Relaxed structures from a DFT study of the aqueous equilibrium [Fe(H2O)6]³⁺ + H2P2O7²⁻ ⇌ [Fe(H2P2O7)(H2O)4]⁺ + 2 H2O; ligand, in any protonation state: pyrophosphate

They can include metastable forms and fragments. Learned potentials proposed many of the starting structures.

A dissolved species (1 Fe, 10 H, 11 O and 2 P atoms, charge +1, sextet), relaxed in B3LYP-D4 in a continuum of water:
24
pbc="F F F"
Fe 0.677 0.373 -0.371
O 0.42 -0.693 1.243
P -0.906 -1.4 1.566
O -1.311 -2.399 0.545
O -0.885 -1.918 3.051
O -1.995 -0.23 1.73
P -2.316 0.996 0.716
O -1.112 1.074 -0.229
O -2.676 2.195 1.486
O -3.566 0.499 -0.117
O 1.442 2.061 0.558
O 1.061 1.296 -2.206
O 0.019 -1.234 -1.55
O 2.649 -0.323 -0.396
H 0.729 -1.766 -1.948
H 0.911 2.874 0.496
H 3.116 -0.319 -1.249
H 1.186 0.732 -2.989
H -3.414 -0.271 -0.694
H 2.808 -1.194 0.007
H -0.458 -2.784 3.183
H 2.365 2.311 0.38
H 1.762 1.97 -2.234
H -0.507 -1.849 -0.974

A dissolved species (1 Fe, 12 H, 12 O and 2 P atoms, charge +1, sextet), relaxed in B3LYP-D4 in a continuum of water:
27
pbc="F F F"
Fe 0.88 -1.318 -0.428
O -0.484 -0.225 -1.371
P -0.762 1.252 -1.498
O -1.558 1.419 -2.841
O 0.394 2.182 -1.315
O -1.868 1.641 -0.367
P -1.611 2.273 1.081
O -0.615 3.455 0.839
O -2.939 3.021 1.436
O -1.193 1.245 2.055
O 1.96 -1.635 -1.886
O 1.901 0.442 0.204
O -0.3 -1.168 1.332
O 2.216 -2.364 0.879
O -0.27 -3.073 -0.719
H -0.763 -3.398 0.053
H -0.618 -0.263 1.596
H 1.574 1.222 -0.306
H 2.761 -2.18 -1.823
H 1.818 -2.975 1.523
H -1.775 2.334 -3.098
H -3.589 2.506 1.949
H 2.915 -2.871 0.433
H 1.737 0.655 1.138
H -0.007 -1.603 2.148
H 0.2 -3.839 -1.09
H -0.003 3.267 0.076

A dissolved species (1 Fe, 10 H, 11 O and 2 P atoms, charge +1, sextet), relaxed in B3LYP-D4 in a continuum of water:
24
pbc="F F F"
Fe -0.602 0.609 -0.373
O 1.296 0.174 -0.511
P 1.878 -1.227 -0.25
O 1.351 -2.27 -1.163
O 3.447 -1.141 -0.161
O 1.551 -1.544 1.295
P 0.304 -0.945 2.144
O -0.789 -0.673 1.102
O 0.709 0.227 2.95
O -0.11 -2.143 3.072
O -2.628 1.021 -0.463
O -0.965 -0.863 -1.813
O -0.355 2.06 1.107
O -0.275 2.105 -1.781
H 3.919 -1.238 -1.008
H -0.367 -2.971 2.627
H -2.929 1.832 -0.016
H -3.075 0.996 -1.327
H -0.244 -1.541 -1.767
H -1.805 -1.346 -1.72
H 0.072 1.67 1.909
H 0.165 2.841 0.855
H 0.479 1.974 -2.382
H -1.026 2.393 -2.328

A dissolved species (1 Fe, 10 H, 11 O and 2 P atoms, charge +1, sextet), relaxed in B3LYP-D4 in a continuum of water:
24
pbc="F F F"
Fe 0.474 -0.552 0.557
O 1.141 0.79 -0.699
P 0.582 1.001 -2.114
O 0.666 -0.178 -3.004
O 1.251 2.254 -2.783
O -0.954 1.468 -1.886
P -1.857 1.096 -0.602
O -1.344 -0.274 -0.129
O -1.807 2.15 0.441
O -3.248 0.926 -1.317
O 0.964 -1.986 -0.871
O -0.29 -2.067 1.753
O 0.157 0.942 1.987
O 2.314 -0.851 1.46
H 1.231 3.082 -2.269
H -4.026 1.005 -0.736
H 0.425 -2.796 -0.865
H 0.902 -1.603 -1.78
H -1.238 -2.025 1.967
H 0.178 -2.286 2.578
H -0.115 0.628 2.867
H -0.564 1.541 1.663
H 2.714 -1.737 1.415
H 2.445 -0.527 2.368

A dissolved species (1 Fe, 12 H, 12 O and 2 P atoms, charge +1, sextet), relaxed in B3LYP-D4 in a continuum of water:
27
pbc="F F F"
Fe -0.096 -1.15 0.347
O 0.514 4.334 -0.685
P 0.339 2.782 -0.814
O 0.133 2.541 -2.36
O 1.441 1.959 -0.248
O -1.03 2.591 -0.089
P -2.169 1.352 -0.134
O -1.241 0.105 -0.371
O -2.769 1.35 1.228
O -3.013 1.599 -1.335
O 0.679 0.24 1.697
O -1.492 -1.837 1.714
O -0.619 -2.71 -0.943
O 1.422 -0.671 -1.001
O 1.199 -2.531 1.298
H 1.369 4.688 -0.992
H 0.26 1.623 -2.662
H 1.054 1.005 1.189
H 1.363 -0.051 2.323
H -2.42 -1.599 1.546
H -1.478 -2.771 1.985
H -0.062 -2.807 -1.735
H -0.702 -3.6 -0.557
H 2.255 -1.159 -0.89
H 1.637 0.291 -0.908
H 1.352 -3.369 0.829
H 2.076 -2.208 1.567

A dissolved species (1 Fe, 12 H, 12 O and 2 P atoms, charge +1, sextet), relaxed in B3LYP-D4 in a continuum of water:
27
pbc="F F F"
Fe 0.873 -0.299 0.807
O -2.134 1.984 0.363
P -0.801 2.277 -0.444
O 0.299 1.336 0.077
O -0.47 3.71 -0.429
O -1.119 1.779 -1.936
P -1.564 0.267 -2.393
O -0.335 -0.448 -2.855
O -2.36 -0.307 -1.258
O -2.56 0.565 -3.588
O 0.491 0.384 2.735
O -0.948 -1.257 0.742
O 2.841 0.348 1.074
O 1.51 -2.076 1.737
O 1.367 -1.059 -1.004
H -2.539 1.125 0.103
H -2.135 0.821 -4.426
H 0.352 -0.275 3.438
H -0.216 1.047 2.823
H -1.536 -0.956 -0.019
H -1.476 -1.184 1.554
H 3.188 0.337 1.983
H 3.514 -0.081 0.516
H 1.023 -2.888 1.514
H 2.456 -2.295 1.688
H 1.552 -2.012 -1.036
H 0.725 -0.842 -1.765

A dissolved species (1 Fe, 10 H, 11 O and 2 P atoms, charge +1, sextet), relaxed in B3LYP-D4 in a continuum of water:
24
pbc="F F F"
Fe 0.696 0.169 -0.543
O -0.231 -1.547 -0.516
P -1.617 -1.918 0.016
O -1.993 -3.338 0.073
O -2.587 -1.003 -0.854
O -1.705 -1.287 1.508
P -0.792 -0.124 2.141
O -0.385 0.777 0.964
O 0.361 -0.676 2.896
O -1.881 0.604 3.013
O 2.013 -0.393 -2.043
O 2.147 -0.541 0.787
O 1.561 2.061 -0.599
O -0.645 0.798 -2.013
H -3.543 -1.14 -0.73
H -1.533 1.196 3.705
H 2.968 -0.336 -1.868
H 1.868 -0.025 -2.932
H 1.743 -0.654 1.686
H 2.925 0.033 0.901
H 1.081 2.779 -0.151
H 1.86 2.411 -1.456
H -0.782 1.758 -2.085
H -1.53 0.394 -1.899

A dissolved species (1 Fe, 12 H, 12 O and 2 P atoms, charge +1, sextet), relaxed in B3LYP-D4 in a continuum of water:
27
pbc="F F F"
Fe 0.546 -0.774 -0.561
O -2.964 -0.932 1.755
P -1.488 -0.45 2.062
O -0.561 -0.987 0.979
O -1.137 -0.759 3.459
O -1.618 1.143 1.817
P -0.625 2.394 1.831
O 0.81 1.869 2.029
O -1.045 3.424 2.792
O -0.801 2.815 0.296
O 1.789 -2.405 -0.109
O -0.602 -2.268 -1.561
O -0.751 0.635 -1.403
O 1.573 -0.673 -2.428
O 1.737 0.464 0.253
H -3.26 -0.825 0.834
H -0.369 3.651 0.044
H 2.734 -2.205 0.008
H 1.739 -3.18 -0.695
H -1.545 -2.289 -1.325
H -0.566 -2.268 -2.533
H -0.643 0.838 -2.346
H -0.76 1.496 -0.922
H 1.719 0.223 -2.777
H 2.443 -1.106 -2.432
H 2.396 0.908 -0.305
H 1.249 1.259 1.237

A dissolved species (1 Fe, 10 H, 11 O and 2 P atoms, charge +1, sextet), relaxed in B3LYP-D4 in a continuum of water:
24
pbc="F F F"
Fe 0.089 -0.544 -0.66
O 1.411 -0.092 0.666
P 1.48 0.332 2.137
O 2.042 -0.618 3.108
O 2.26 1.706 2.218
O -0.042 0.709 2.553
P -1.292 1.014 1.591
O -1.35 -0.159 0.6
O -1.181 2.343 0.937
O -2.449 0.875 2.648
O -1.381 -1.133 -2.028
O 0.019 1.434 -1.358
O 0.274 -2.561 -0.224
O 1.502 -0.825 -2.173
H 0.051 -3.206 -0.918
H -0.485 1.557 -2.181
H 1.579 -0.146 -2.865
H -1.162 -1.066 -2.974
H 1.985 2.388 1.578
H 1.514 -1.687 -2.624
H -3.303 1.261 2.384
H -0.42 1.997 -0.668
H -2.26 -0.731 -1.917
H 1.117 -2.848 0.169

A dissolved species with 12 outer waters (1 Fe, 34 H, 23 O and 2 P atoms, charge +1, sextet), relaxed in B3LYP-D4 in a continuum of water:
60
pbc="F F F"
Fe -0.253 -0.882 0.114
O 0.519 0.536 -1.114
P -0.15 1.062 -2.39
O -0.515 0.017 -3.381
O 0.691 2.206 -3.019
O -1.491 1.825 -1.86
P -2.323 1.419 -0.544
O -2.05 -0.076 -0.31
O -1.934 2.277 0.615
O -3.781 1.624 -1.047
O -0.509 -2.087 -1.538
O -0.921 -2.413 1.244
O -0.231 0.402 1.699
O 1.649 -1.479 0.57
H 1.04 2.939 -2.383
H -4.519 1.593 -0.338
H 0.16 -2.821 -1.718
H -0.551 -1.533 -2.354
H -1.886 -2.697 1.226
H -0.593 -2.413 2.192
H 0.342 0.394 2.517
H -0.729 1.242 1.589
H 2.232 -1.751 -0.198
H 2.214 -0.86 1.107
O 3.259 -2.131 -1.444
H 4.122 -2.466 -1.157
H 3.443 -1.284 -1.937
O 3.722 0.256 -2.61
H 3.056 0.465 -3.284
H 3.501 0.848 -1.852
O -3.419 -3.227 1.089
H -3.731 -2.783 0.26
H -3.982 -2.875 1.796
O 2.873 1.691 -0.384
H 2.003 1.26 -0.556
H 2.698 2.628 -0.607
O -5.687 1.52 0.669
H -5.726 2.315 1.226
H -5.556 0.786 1.292
O 1.386 0.103 3.742
H 1.424 0.727 4.482
H 2.216 0.222 3.219
O 0.038 -2.34 3.716
H 0.652 -3.072 3.882
H 0.581 -1.523 3.796
O 1.291 -3.901 -2.11
H 1.332 -4.636 -1.478
H 2.093 -3.354 -1.928
O 3.299 0.247 1.854
H 4.217 -0.057 1.906
H 3.266 0.922 1.129
O 1.592 3.974 -1.404
H 1.851 4.811 -1.82
H 0.887 4.197 -0.73
O -0.316 4.457 0.391
H 0.041 4.603 1.281
H -0.904 3.667 0.476
O -3.914 -1.912 -1.24
H -4.759 -1.445 -1.325
H -3.259 -1.215 -1.017

A dissolved species with 12 outer waters (1 Fe, 36 H, 24 O and 2 P atoms, charge +1, sextet), relaxed in B3LYP-D4 in a continuum of water:
63
pbc="F F F"
Fe 0.478 0.297 1.222
O -2.449 2.986 0.233
P -1.181 2.623 -0.615
O -0.315 1.632 0.158
O -0.465 3.835 -1.073
O -1.769 1.815 -1.877
P -1.817 0.231 -2.199
O -0.415 -0.242 -2.5
O -2.5 -0.484 -1.059
O -2.701 0.27 -3.491
O 0.181 1.278 2.99
O -1.374 -0.642 1.377
O 2.37 1.032 1.093
O 1.197 -1.371 2.356
O 0.962 -0.894 -0.403
H -3.18 2.253 0.302
H -2.728 -0.615 -4.007
H 0.089 0.672 3.781
H -0.58 1.94 3.007
H -1.826 -0.577 0.491
H -1.292 -1.608 1.566
H 2.685 1.529 1.901
H 3.107 0.413 0.772
H 0.718 -2.203 2.091
H 2.146 -1.537 2.233
H 0.847 -1.847 -0.263
H 0.443 -0.665 -1.235
O 4.255 -0.508 0.184
H 4.091 -0.586 -0.795
H 4.184 -1.411 0.528
O -0.402 -2.812 -3.45
H 0.402 -3.124 -3.891
H -0.228 -1.881 -3.176
O -1.749 3.058 3.006
H -2.513 2.774 3.532
H -2.079 3.114 2.085
O 2.271 3.031 -1.021
H 1.371 3.422 -0.998
H 2.289 2.407 -0.268
O -2.665 -1.974 -4.764
H -1.869 -2.415 -4.377
H -3.416 -2.542 -4.528
O -4.208 1.145 0.317
H -3.719 0.442 -0.178
H -4.324 0.797 1.214
O -1.609 -3.236 -0.936
H -1.986 -2.331 -0.955
H -1.085 -3.283 -1.763
O 0.108 -0.59 4.87
H 0.62 -1.142 4.248
H 0.691 -0.451 5.632
O 1.888 1.219 -3.088
H 2.008 1.883 -2.367
H 1.025 0.789 -2.906
O 3.818 -0.599 -2.486
H 3.092 0.039 -2.727
H 3.506 -1.464 -2.791
O -0.543 -3.229 1.533
H -0.89 -3.973 2.048
H -0.851 -3.357 0.594
O 2.763 2.442 3.308
H 1.835 2.198 3.502
H 3.286 2.031 4.014
